Relaxed structures: amorphous SiO2/HfO2 with an oxide layer of 50% Ho and 50% Mo

Each slab has the added oxide between SiO2 below and HfO2 above. Learned potentials melted, quenched and relaxed it. DFT then relaxed only its middle, for up to 12 steps.

A slab (Hf24Ho4Mo4O114Si24), relaxed in r2SCAN:
170
Lattice="10.5 0 0 0 10.5 0 0 0 30" pbc="T T F"
O 4.05 3.231 5.2
O 6.595 4.036 5.273
O 1.349 4.02 5.452
O 7.47 6.649 5.463
O 6.12 1.372 5.61
O 5.039 7.69 5.618
O 3.249 5.728 5.683
Si 5.555 2.891 5.785
O 6.96 9.418 5.82
Si 2.902 4.169 5.933
O 9.084 4.483 5.871
Si 7.578 5.099 6.037
Si 6.583 7.89 6.099
O 8.576 0.774 6.291
Si 0.034 3.964 6.437
Si 3.808 7.034 6.447
Si 7.029 0.372 6.546
O 2.605 8.134 6.557
O 0.008 2.388 6.825
O 0.534 10.145 6.789
Si 9.966 0.881 7.101
O 5.448 2.96 7.391
Si 1.488 8.949 7.442
O 2.979 3.756 7.524
O 0.316 5.029 7.628
O 6.995 5.216 7.572
O 6.71 7.757 7.724
O 4.504 6.445 7.821
O 0.514 7.755 7.998
O 6.599 0.377 8.17
Si 4.164 3.02 8.348
Si 6.077 6.374 8.291
O 2.411 9.719 8.528
O 9.461 0.794 8.631
Si 0.559 6.25 8.639
O 3.743 1.508 8.756
O 2.013 6.064 9.352
Si 2.685 0.508 9.495
O 4.474 3.779 9.725
O 5.178 9.22 9.658
Si 6.409 10.313 9.674
O 1.318 1.33 9.762
O 9.919 6.136 9.784
O 6.015 6.108 9.896
Si 10.195 1.393 9.974
O 7.747 9.397 10.043
O 9.609 2.795 10.42
Si 5.124 4.947 10.655
O 6.149 0.948 10.779
Si 2.492 6.51 10.838
O 2.99 8.034 10.803
O 3.393 0.035 10.927
Si 4.233 9.062 10.983
O 9.858 0.273 11.119
Si 8.875 9.524 11.167
O 3.803 5.652 11.318
Si 10.04 6.621 11.332
O 9.779 8.216 11.332
O 6.122 4.094 11.562
O 1.128 6.398 11.767
Ho 4.897 2.279 12.008
Ho 8.812 3.588 12.177
O 8.817 5.959 12.172
O 5.18 8.579 12.194
O 2.894 3.006 12.491
O 8.014 9.595 12.587
Ho 6.828 7.294 12.737
O 0.252 3.764 12.983
O 8.513 1.718 13.302
Si 1.737 3.486 13.452
Si 8.348 0.234 13.726
O 5.967 5.704 13.746
O 5.553 2.953 13.938
O 2.192 4.974 14.278
O 1.732 9.805 14.531
Si 6.006 4.333 14.566
O 9.469 9.879 14.635
O 1.696 2.516 14.79
O 7.797 4.07 14.777
O 7.556 7.67 14.899
O 7.184 10.444 14.895
O 0.883 7.434 15.286
Mo 2.168 6.27 15.516
O 3.751 7.005 15.633
Mo 0.706 9.618 15.834
Mo 7.976 9.048 15.857
O 5.607 4.562 16.119
Si 0.998 2.325 16.195
O 0.266 0.862 16.3
O 10.231 3.453 16.335
Mo 8.433 3.82 16.43
O 9.523 8.713 16.728
O 7.69 2.417 17.189
O 2.164 5.566 17.172
O 1.768 9.196 17.208
O 8.086 5.283 17.306
O 6.894 9.165 17.309
O 2.004 2.351 17.422
Ho 4.662 5.888 17.423
O 6.078 6.985 18.893
O 3.817 4.487 18.953
O 0.724 0.26 19.105
O 0.89 7.297 19.141
O 3.439 7.321 19.055
O 3.315 0.242 19.161
O 8.294 0.262 19.183
O 8.862 3.79 19.232
O 6.314 3.875 19.163
O 8.627 7.275 19.218
Hf 7.531 2.197 19.344
Hf 7.412 8.868 19.256
Hf 1.974 9.039 19.336
Hf 1.947 1.871 19.353
O 1.188 3.806 19.392
Hf 2.059 5.615 19.45
Hf 7.479 5.515 19.504
O 5.829 1.773 20.347
O 5.786 9.161 20.387
Hf 4.786 3.873 20.567
Hf 4.716 7.275 20.615
Hf 4.531 0.287 20.704
Hf 9.861 0.258 20.653
Hf 10.028 7.318 20.703
Hf 10.158 3.8 20.761
O 0.557 1.946 20.926
O 0.593 9.078 20.906
O 3.357 2.161 21.001
O 0.642 5.614 20.994
O 5.909 5.583 20.959
O 8.54 2.061 21.117
O 3.338 5.611 21.13
O 3.31 8.995 21.107
O 8.543 9.034 21.101
O 8.628 5.542 21.158
O 4.468 0.315 22.792
O 9.717 0.316 22.785
O 4.466 3.812 22.793
O 9.715 3.813 22.787
O 4.463 7.31 22.786
O 9.713 7.311 22.781
O 1.938 0.315 22.986
O 7.185 0.311 22.983
O 1.936 3.813 22.986
O 7.185 3.81 22.985
O 1.932 7.313 22.975
O 7.183 7.312 22.975
Hf 3.052 2.064 23.277
Hf 8.301 2.062 23.27
Hf 3.049 5.564 23.27
Hf 8.299 5.562 23.264
Hf 3.049 9.062 23.268
Hf 8.299 9.061 23.262
Hf 0.463 0.311 24.373
Hf 5.714 0.309 24.377
Hf 0.461 3.812 24.375
Hf 5.713 3.811 24.378
Hf 0.46 7.312 24.367
Hf 5.712 7.309 24.37
O 9.664 2.064 24.747
O 4.414 5.565 24.748
O 9.662 5.567 24.743
O 4.415 9.06 24.742
O 9.665 9.063 24.738
O 1.606 2.063 24.8
O 4.415 2.065 24.756
O 6.858 2.059 24.796
O 1.605 5.565 24.794
O 6.857 5.563 24.792
O 1.607 9.059 24.792
O 6.859 9.058 24.792

A slab (Hf24Ho4Mo4O114Si24), relaxed in r2SCAN:
170
Lattice="10.5 0 0 0 10.5 0 0 0 30" pbc="T T F"
O 5.556 5.339 5.246
O 2.915 6.08 5.273
O 3.831 10.454 5.286
O 4.749 7.971 5.367
O 6.627 9.704 5.39
O 1.243 9.675 5.521
O 7.293 3.114 5.799
Si 4.431 6.442 5.752
O 9.223 9.119 5.789
Si 5.069 9.499 5.826
O 1.045 4.351 5.907
O 0.517 7.113 5.905
Si 2.395 0.167 6.084
O 1.891 1.73 6.139
O 9.864 2.401 6.21
Si 6.113 4.17 6.245
Si 1.555 5.878 6.163
Si 0.204 8.68 6.297
Si 7.862 9.688 6.466
Si 0.844 2.901 6.643
O 4.822 3.277 6.717
Si 8.362 2.306 6.776
O 8.015 0.734 6.955
O 4.457 6.346 7.366
O 5.171 9.845 7.425
O 6.718 4.893 7.584
O 2.683 10.059 7.571
O 1.917 5.953 7.744
O 7.599 8.615 7.681
O 0.293 8.938 7.904
O 8.348 3.036 8.247
Si 4.509 2.993 8.297
O 0.941 3.118 8.257
Si 3.371 5.82 8.429
Si 4.021 10.445 8.406
O 3.85 1.557 8.496
Si 7.117 3.914 8.827
O 3.652 4.265 8.846
O 5.885 2.932 9.15
Si 7.277 8.453 9.247
Si 0.689 8.632 9.42
O 3.481 6.83 9.707
O 5.875 7.75 9.657
O 3.962 9.534 9.695
O 8.414 7.403 9.759
Si 0.904 3.116 9.888
O 7.313 9.931 9.885
O 0.83 7.202 10.012
O 7.459 4.873 10.069
O 1.121 9.908 10.185
O 1.378 4.612 10.35
Si 4.406 8.054 10.251
O 1.903 1.939 10.422
O 9.967 2.781 10.545
Si 8.193 6.127 10.783
Si 0.722 5.892 11.088
O 9.649 5.625 11.209
Si 1.568 0.598 11.288
Si 7.206 10.429 11.449
O 8.079 1.268 11.55
O 5.627 0.106 11.828
O 4.224 8.338 11.82
Si 9.508 1.969 11.914
O 2.893 0.121 12.043
O 0.225 0.86 12.125
O 7.41 6.659 12.071
O 7.905 9.264 12.298
O 10.413 8.276 12.428
Si 4.295 9.87 12.458
O 1.312 6.138 12.558
Si 7.547 7.912 13.123
O 9.364 2.859 13.199
O 5.203 3.628 13.521
Mo 0.194 7.229 13.773
O 6.123 8.146 13.778
O 4.349 9.924 14.062
O 8.722 7.617 14.222
O 7.476 4.953 14.664
O 10.195 5.686 14.768
O 1.201 8.06 14.908
Mo 5.997 4.003 14.964
Ho 9.473 3.718 15.128
Mo 5.723 9.394 15.312
O 7.14 10.36 15.255
O 6.608 2.539 15.767
O 0.687 2.665 16.012
O 4.951 4.992 16.081
O 6.306 7.886 16.221
Ho 8.372 6.529 16.299
O 4.946 10.277 16.643
O 1.138 10.47 16.577
O 8.861 4.48 17.115
Ho 1.324 8.307 17.247
O 9.252 1.057 17.337
Mo 0.569 1.457 17.277
Hf 5.203 6.553 17.331
O 3.622 7.698 17.317
O 9.674 7.794 17.312
Ho 6.692 1.062 17.397
O 7.124 6.551 18.187
O 2.05 1.765 18.368
O 5.119 1.892 18.783
O 1.659 6.83 18.849
O 7.53 9.81 18.885
O 7.633 2.369 18.969
O 2.28 9.492 19.007
O 10.268 2.486 19.069
Hf 8.905 4.147 19.118
O 4.644 6.122 19.186
Hf 8.85 7.915 19.237
O 10.142 9.636 19.16
O 4.774 9.467 19.264
Hf 3.585 0.651 19.378
O 9.641 6.015 19.366
Hf 3.432 7.8 19.547
Hf 8.877 0.781 19.576
O 7.303 4.432 20.289
O 2 4.378 20.449
Hf 6.108 2.556 20.537
Hf 6.046 5.982 20.645
Hf 0.859 6.06 20.556
O 7.302 7.752 20.591
Hf 6.237 9.526 20.643
Hf 1.085 2.692 20.69
Hf 0.988 9.55 20.704
O 2.16 0.87 20.815
O 7.345 0.805 20.937
O 10.026 4.14 21.044
O 10.043 7.906 21.019
O 10.129 0.792 21.14
O 4.794 0.851 21.079
O 4.975 4.217 21.124
O 2.111 7.814 21.08
O 4.833 7.773 21.139
O 0.736 2.542 22.747
O 5.986 2.542 22.745
O 0.737 6.042 22.749
O 5.987 6.043 22.747
O 5.988 9.54 22.748
O 0.74 9.537 22.752
O 3.459 2.55 22.941
O 8.709 2.541 22.939
O 8.71 6.045 22.943
O 3.458 6.052 22.943
O 3.459 9.547 22.942
O 8.711 9.541 22.942
Hf 4.574 0.798 23.229
Hf 9.825 0.792 23.23
Hf 4.574 4.301 23.229
Hf 9.824 4.293 23.23
Hf 4.577 7.799 23.231
Hf 9.828 7.793 23.234
Hf 1.989 2.548 24.331
Hf 7.237 2.541 24.33
Hf 1.989 6.049 24.335
Hf 7.239 6.043 24.332
Hf 1.992 9.546 24.336
Hf 7.24 9.541 24.332
O 0.693 0.798 24.704
O 5.942 0.796 24.704
O 0.693 4.298 24.705
O 5.943 4.296 24.703
O 0.698 7.793 24.71
O 5.947 7.794 24.705
O 3.135 0.799 24.754
O 8.384 0.792 24.754
O 3.135 4.3 24.755
O 8.384 4.29 24.753
O 3.141 7.8 24.762
O 8.389 7.794 24.76

A slab (Hf24Ho4Mo4O114Si24), relaxed in r2SCAN:
170
Lattice="10.5 0 0 0 10.5 0 0 0 30" pbc="T T F"
O 7.792 6.409 5.363
O 9.318 0.576 5.477
O 6.5 4.325 5.516
O 5.131 6.697 5.471
O 0.735 9.336 5.501
O 4.4 3.028 5.553
O 9.634 3.344 5.647
O 1.735 3.892 5.738
O 7.236 1.981 5.802
O 2.828 7.731 5.76
Si 6.416 5.857 5.938
O 10.344 5.91 5.854
Si 8.843 1.992 6.137
Si 5.953 2.95 6.118
O 9.013 8.357 6.117
Si 9.833 9.723 6.213
Si 0.259 4.372 6.258
Si 9.035 6.769 6.319
Si 2.049 9.017 6.358
Si 3.193 3.701 6.466
O 2.794 10.474 6.466
Si 3.943 6.858 6.574
O 3.531 5.275 6.947
O 3.059 2.506 7.589
O 6.294 5.914 7.567
O 9.304 1.963 7.706
O 5.747 2.725 7.707
Si 2.815 0.906 7.818
O 4.352 7.884 7.81
O 1.593 8.544 7.841
O 9.842 10.011 7.813
O 0.318 4.396 7.885
O 8.743 6.346 7.891
Si 10.226 0.905 8.54
O 1.346 0.961 8.509
O 3.918 0.04 8.704
Si 7.461 5.685 8.669
O 7.516 4.09 8.986
Si 4.296 8.953 9.043
Si 6.338 3.006 9.17
O 1.288 6.346 9.327
Si 1.664 7.909 9.333
Si 0.438 4.959 9.404
O 5.684 8.935 9.841
O 7.012 6.608 9.89
O 3.131 8.248 9.937
O 7.043 1.798 10.006
O 9.858 0.946 10.105
O 5.17 3.605 10.121
O 1.27 3.807 10.198
O 9.527 5.265 10.223
O 0.736 8.662 10.439
Si 6.505 7.888 10.789
O 7.76 8.589 11.478
Si 7.408 2.154 11.564
Si 1.774 3.257 11.649
O 8.246 3.533 11.607
Si 10.014 0.988 11.709
O 3.319 2.679 11.689
Si 4.812 3.351 11.693
Si 8.739 5.04 11.676
O 5.437 7.282 11.892
Si 1.109 8.993 11.986
O 0.687 2.076 12.075
O 2.499 9.819 12.231
O 8.475 1.154 12.271
O 5.95 2.302 12.284
O 7.487 5.922 12.315
O 10.391 10.032 12.383
O 5 4.733 12.506
O 1.894 4.538 12.602
O 9.81 5.651 12.694
Si 5.897 6.054 12.881
O 0.886 7.73 12.949
Ho 9.023 7.855 12.976
O 5.284 10.053 13.35
Mo 3.578 10.082 13.729
Hf 0.933 5.632 13.894
O 7.633 4.138 14.231
O 5.853 6.424 14.437
O 3.29 1.051 14.621
O 0.414 3.877 14.725
O 8.116 8.575 14.693
O 3.248 8.785 14.811
Ho 6.779 10.209 14.98
O 9.957 6.534 15.223
O 7.725 1.628 15.356
O 0.153 1.176 15.475
O 1.986 6.255 15.521
O 5.453 3.002 15.59
Mo 7.265 3.338 15.666
Mo 0.446 2.706 16.116
Ho 7.421 7.006 16.066
O 5.825 8.445 16.227
O 2.227 2.839 16.336
Ho 3.917 7.205 16.385
O 9.133 3.558 16.508
O 5.435 0.41 16.564
Hf 4.041 1.907 16.568
O 6.797 4.913 16.814
Mo 0.491 6.853 16.755
O 9.765 8.065 17.248
O 1.862 7.94 17.342
O 0.218 5.491 17.839
O 3.302 0.706 18.056
O 0.278 2.543 18.101
O 4.363 5.903 18.101
Hf 5.871 9.601 18.088
O 7.662 0.142 18.173
O 4.436 3.033 18.192
O 7.368 8.077 18.19
O 4.114 8.522 18.253
O 7.436 2.908 18.382
Hf 9.235 3.948 18.521
O 0.499 10.263 18.506
Hf 5.867 4.416 18.672
Hf 2.334 9.539 18.809
Hf 9.171 9.477 18.757
O 8.057 5.433 19.057
O 5.583 0.501 19.633
Hf 4.188 7.079 19.83
Hf 0.561 1.518 19.925
Hf 7.358 1.519 19.85
Hf 3.868 1.819 19.855
Hf 7.426 7.035 19.964
O 9.19 0.518 20.131
O 5.751 5.743 20.187
O 2.471 8.133 20.246
O 2.29 0.388 20.304
O 2.202 2.916 20.287
O 5.744 2.993 20.344
O 9.378 3.043 20.293
O 9.065 8.232 20.284
O 5.752 8.308 20.257
O 0.503 1.811 21.993
O 4.001 1.812 21.993
O 7.502 1.813 21.995
O 0.503 7.062 21.985
O 4.004 7.064 21.985
O 7.505 7.063 21.987
O 0.504 4.338 22.183
O 4 4.338 22.18
O 7.502 4.339 22.183
O 0.503 9.59 22.183
O 4.008 9.591 22.182
O 7.506 9.592 22.18
Hf 2.252 3.221 22.476
Hf 5.751 3.224 22.473
Hf 9.252 3.223 22.474
Hf 2.256 8.475 22.466
Hf 5.756 8.475 22.466
Hf 9.254 8.474 22.469
Hf 0.504 0.558 23.577
Hf 4.006 0.558 23.576
Hf 7.505 0.559 23.577
Hf 0.505 5.81 23.571
Hf 4.003 5.811 23.569
Hf 7.503 5.811 23.571
O 5.749 1.855 23.949
O 9.255 1.853 23.949
O 2.252 7.103 23.938
O 5.754 7.106 23.941
O 9.256 7.104 23.943
O 2.251 1.851 23.951
O 2.254 4.661 24
O 5.751 4.665 23.995
O 9.252 4.663 23.998
O 2.256 9.909 23.996
O 5.758 9.912 23.998
O 9.252 9.91 24.001

A slab (Hf24Ho4Mo4O114Si24), relaxed in r2SCAN:
170
Lattice="10.5 0 0 0 10.5 0 0 0 30" pbc="T T F"
O 3.676 7.601 5.201
O 3.082 10.198 5.335
O 5.307 5.463 5.416
O 2.122 2.226 5.498
O 2.661 4.949 5.492
O 0.123 4.007 5.693
O 5.762 9.239 5.708
Si 3.829 6.07 5.798
O 0.396 0.261 5.926
O 7.292 7.121 5.941
Si 4.127 9.036 5.88
O 7.866 4.524 5.95
O 8.358 9.813 6.005
Si 1.979 0.696 6.074
O 8.884 2.026 6.051
Si 1.704 3.715 6.054
Si 6.698 5.622 6.297
Si 9.169 3.607 6.375
Si 7.172 8.71 6.374
Si 9.377 0.523 6.503
O 3.804 6.419 7.381
O 4.008 9.13 7.497
O 2.336 0.606 7.668
O 1.901 3.538 7.657
O 6.119 5.39 7.849
O 9.402 3.874 7.96
O 7.287 8.563 8.008
O 9.405 0.626 8.13
O 8.967 6.445 8.244
Si 3.455 10.267 8.492
Si 4.685 5.792 8.572
Si 9.754 5.168 8.865
O 0.86 5.498 8.917
Si 8.414 7.812 8.918
O 4.608 0.813 9.015
Si 2.025 4.349 9.051
O 9.714 8.764 9.095
O 3.608 4.726 9.187
Si 9.636 10.328 9.509
O 5.062 6.759 9.806
O 2.907 9.447 9.769
O 0.477 0.301 10.27
O 9.204 4.85 10.331
O 1.595 3.589 10.41
O 7.844 7.485 10.378
Si 4.898 1.263 10.546
O 8.425 10.489 10.6
O 6.387 1.852 10.799
O 3.99 2.545 10.967
Si 3.336 9.371 11.332
Si 4.839 6.702 11.416
O 4.559 10.46 11.486
O 4.512 5.163 11.791
O 3.747 7.861 11.763
Si 0.814 0.326 11.868
Si 9.108 4.684 11.922
Si 1.374 3.381 12.009
Si 7.7 7.368 11.976
O 7.999 3.526 12.182
Si 4.205 3.627 12.165
O 2.054 9.838 12.196
Si 8.452 10.315 12.231
O 1.18 1.822 12.267
Si 6.899 2.357 12.267
O 6.156 7.042 12.264
O 0.076 4.25 12.481
O 8.621 6.127 12.527
O 7.991 8.813 12.655
O 9.997 10.399 12.687
O 7.554 1.007 12.91
O 2.736 3.737 12.861
O 5.513 2.988 13.011
O 0.107 7.949 14.269
O 10.363 1.983 14.717
O 7.329 4.167 14.959
O 2.606 6.464 15.266
O 5.401 0.859 15.498
O 5.569 6.179 15.484
O 8.097 7.272 15.498
Mo 9.683 8.245 15.64
O 9.34 9.964 15.766
Ho 5.552 2.816 15.909
O 2.054 0.678 15.994
Mo 7.895 5.431 16.006
Mo 0.875 2.015 16.069
O 1.68 3.596 16.089
Mo 4.05 6.639 16.244
O 9.62 5.152 16.261
Ho 4.045 0.122 16.855
Ho 1.281 5.544 17.05
O 0.162 7.716 17.071
O 3.85 8.268 17.064
O 7.133 2.415 17.273
Ho 8.231 0.541 17.396
O 3.62 5.44 17.437
O 10.245 1.909 17.531
O 4.164 2.263 17.509
O 7.15 5.163 17.547
O 6.965 9.36 17.687
O 1.394 4.375 18.91
O 1.84 6.914 18.9
O 4.573 9.976 18.926
O 9.241 9.664 18.97
Hf 7.141 3.315 19.073
O 9.007 4.24 19.14
O 8.873 7.068 19.062
O 1.819 9.465 19.117
O 1.95 1.885 19.249
O 5.318 4.333 19.19
O 5.416 7.285 19.173
Hf 7.219 8.22 19.223
Hf 0.174 8.132 19.337
Hf 3.527 8.167 19.317
Hf 3.865 2.784 19.447
O 8.469 1.706 19.52
Hf 0.075 2.853 19.465
O 5.779 1.89 19.805
Hf 5.21 0.194 20.645
Hf 1.903 0.334 20.618
Hf 1.839 5.488 20.591
Hf 9.036 0.185 20.682
Hf 8.862 5.6 20.655
Hf 5.386 5.7 20.651
O 0.153 6.683 20.818
O 3.554 6.67 20.767
O 7.104 9.631 20.843
O 0.14 1.385 20.898
O 7.153 6.727 20.9
O 3.624 1.388 20.981
O 3.47 4.135 21.026
O 0.139 4.113 21.142
O 7.168 4.178 21.066
O 0.113 9.335 21.1
O 3.586 9.311 21.114
O 5.352 0.023 22.748
O 1.852 0.02 22.754
O 8.843 0.022 22.75
O 1.854 5.272 22.758
O 5.356 5.274 22.76
O 8.845 5.273 22.762
O 1.857 2.743 22.947
O 8.852 2.746 22.95
O 1.855 7.993 22.95
O 8.854 7.992 22.95
O 5.353 2.746 22.952
O 5.358 7.992 22.953
Hf 0.105 3.859 23.239
Hf 3.605 3.859 23.241
Hf 7.103 3.863 23.244
Hf 0.104 9.107 23.235
Hf 3.607 9.107 23.234
Hf 7.105 9.108 23.234
Hf 1.854 1.27 24.337
Hf 5.353 1.268 24.337
Hf 8.851 1.272 24.336
Hf 1.856 6.522 24.342
Hf 5.357 6.521 24.346
Hf 8.854 6.523 24.346
O 0.106 5.225 24.713
O 3.605 5.225 24.716
O 7.102 5.226 24.724
O 0.097 10.475 24.706
O 3.607 10.473 24.707
O 7.1 10.476 24.708
O 0.105 2.416 24.759
O 3.602 2.415 24.766
O 7.103 2.417 24.766
O 0.105 7.668 24.764
O 3.606 7.667 24.764
O 7.107 7.67 24.768

A slab (Hf24Ho4Mo4O114Si24), relaxed in r2SCAN:
170
Lattice="10.5 0 0 0 10.5 0 0 0 30" pbc="T T F"
O 2.317 4.683 5.275
O 10.159 4.002 5.438
O 4.77 3.497 5.469
O 4.715 6.122 5.546
O 7.372 3.883 5.827
Si 3.841 4.795 5.868
O 1.594 2.268 6.049
Si 1.159 3.825 6.064
O 6.919 7.622 6.079
O 6.469 1.469 6.301
O 2.811 0.039 6.421
Si 6.066 3.047 6.352
Si 8.874 3.632 6.389
O 8.157 9.908 6.422
Si 5.41 7.195 6.556
O 4.389 8.449 6.624
O 8.982 2.022 6.683
O 9.612 7.793 6.836
Si 7.846 0.887 6.978
Si 8.081 8.376 6.963
Si 2.26 1.358 7.198
Si 3.17 9.232 7.315
O 3.602 4.779 7.467
O 1.856 8.238 7.481
O 1.033 4.197 7.651
O 8.996 4.578 7.712
O 5.712 3.369 7.924
O 3.384 2.216 8.01
Si 0.318 7.854 7.957
O 5.585 6.609 8.071
O 1.217 0.791 8.3
Si 4.162 3.597 8.409
O 7.567 8.204 8.523
O 7.768 0.681 8.564
Si 10.361 4.846 8.565
O 0.245 6.421 8.73
O 3.718 9.927 8.691
O 10.392 9.069 8.933
Si 6.374 7.391 9.246
Si 0.526 10.468 9.483
O 4.057 3.962 9.954
O 10.245 4.08 9.97
O 5.442 8.431 10.024
Si 8.223 1.039 10.057
O 9.813 0.735 10.22
Si 4.081 9.267 10.167
O 6.924 6.329 10.306
O 8.047 2.62 10.502
O 2.933 8.141 10.621
O 1.523 10.165 10.758
O 7.462 0.062 11.072
O 2.215 2.362 11.139
Si 9.174 3.681 11.114
Si 3.413 3.397 11.338
O 4.284 10.421 11.28
Si 1.658 8.635 11.509
O 0.176 8.122 11.623
O 8.602 5.057 11.704
Si 7.579 6.284 11.778
O 2.795 4.699 12.13
O 4.558 2.607 12.203
Ho 5.949 0.995 12.346
O 9.84 2.973 12.383
O 8.002 7.678 12.391
Ho 2.467 0.834 12.507
Ho 9.169 9.431 12.518
O 6.441 5.693 12.858
O 2.168 8.979 13.031
O 0.317 0.727 13.212
O 8.2 1.022 13.39
Si 9.631 1.787 13.465
O 5.298 8.21 13.637
Si 2.51 5.056 13.665
O 4.439 0.407 13.909
O 1.434 6.231 13.922
O 3.974 5.716 14.121
Mo 5.516 6.608 14.124
O 2.347 3.757 14.621
O 9.981 8.956 14.607
Hf 1.432 8.034 14.755
O 9.762 2.601 14.922
O 2.374 9.902 15.501
Mo 4.029 10.487 15.59
O 6.288 6.54 15.721
O 2.998 7.372 15.923
Si 9.623 9.066 16.226
O 4.091 1.582 16.35
O 7.786 4.24 16.263
O 5.194 9.385 16.262
Mo 9.392 3.536 16.446
Hf 2.929 3.361 16.494
O 4.737 4.324 16.495
O 0.342 7.93 16.631
O 8.124 8.808 16.671
O 10.346 4.924 16.913
O 10.303 10.245 17.147
O 1.296 2.422 17.154
Si 3.157 6.582 17.285
O 2.354 5.159 17.399
Hf 6.19 5.2 17.393
O 9.226 2.528 17.867
O 4.575 6.587 18.081
Ho 6.451 8.875 18.06
O 7.271 0.426 18.541
O 3.845 2.855 18.51
O 7.187 6.739 18.451
O 2.211 7.309 18.472
Hf 0.762 8.927 18.515
O 2.067 0.003 18.59
O 6.669 3.567 18.639
O 4.751 0.014 18.711
Hf 0.601 1.546 18.853
Hf 0.705 5.593 18.862
Hf 5.691 1.714 18.999
O 10.116 7.343 19.249
O 1.476 3.565 19.409
O 9.439 4.95 19.597
O 10.183 10.176 19.651
Mo 3.151 3.28 20.144
Hf 8.152 3.534 20.13
Hf 8.3 6.824 20.064
Hf 8.39 0.201 20.187
O 9.525 2.001 20.236
Hf 3.336 10.315 20.176
O 3.969 4.866 20.286
Hf 3.346 7.039 20.257
O 7.555 8.758 20.329
O 4.497 8.588 20.35
O 1.889 1.591 20.605
O 4.35 1.828 20.618
O 1.604 5.743 20.609
O 1.933 8.711 20.567
O 6.955 1.782 20.655
O 7.144 5.249 20.736
O 2.978 0.005 22.279
O 2.976 3.507 22.283
O 8.227 3.504 22.287
O 2.972 7.014 22.281
O 8.224 7.003 22.285
O 8.229 10.498 22.287
O 0.452 0.006 22.474
O 5.703 0.005 22.48
O 0.451 3.507 22.475
O 5.703 3.505 22.48
O 0.447 7.008 22.475
O 5.699 7.005 22.477
Hf 1.568 1.756 22.764
Hf 6.819 1.754 22.773
Hf 1.565 5.259 22.766
Hf 6.815 5.257 22.771
Hf 1.567 8.757 22.763
Hf 6.817 8.755 22.77
Hf 4.231 0.004 23.865
Hf 9.486 0.002 23.866
Hf 4.231 3.504 23.867
Hf 9.483 3.504 23.868
Hf 4.228 7.007 23.866
Hf 9.481 7.005 23.867
O 2.94 1.758 24.236
O 8.192 1.757 24.242
O 2.936 5.261 24.236
O 8.19 5.257 24.241
O 2.939 8.761 24.237
O 8.19 8.754 24.243
O 0.132 1.754 24.288
O 5.38 1.754 24.293
O 0.13 5.256 24.29
O 5.377 5.256 24.293
O 0.132 8.755 24.29
O 5.379 8.753 24.293
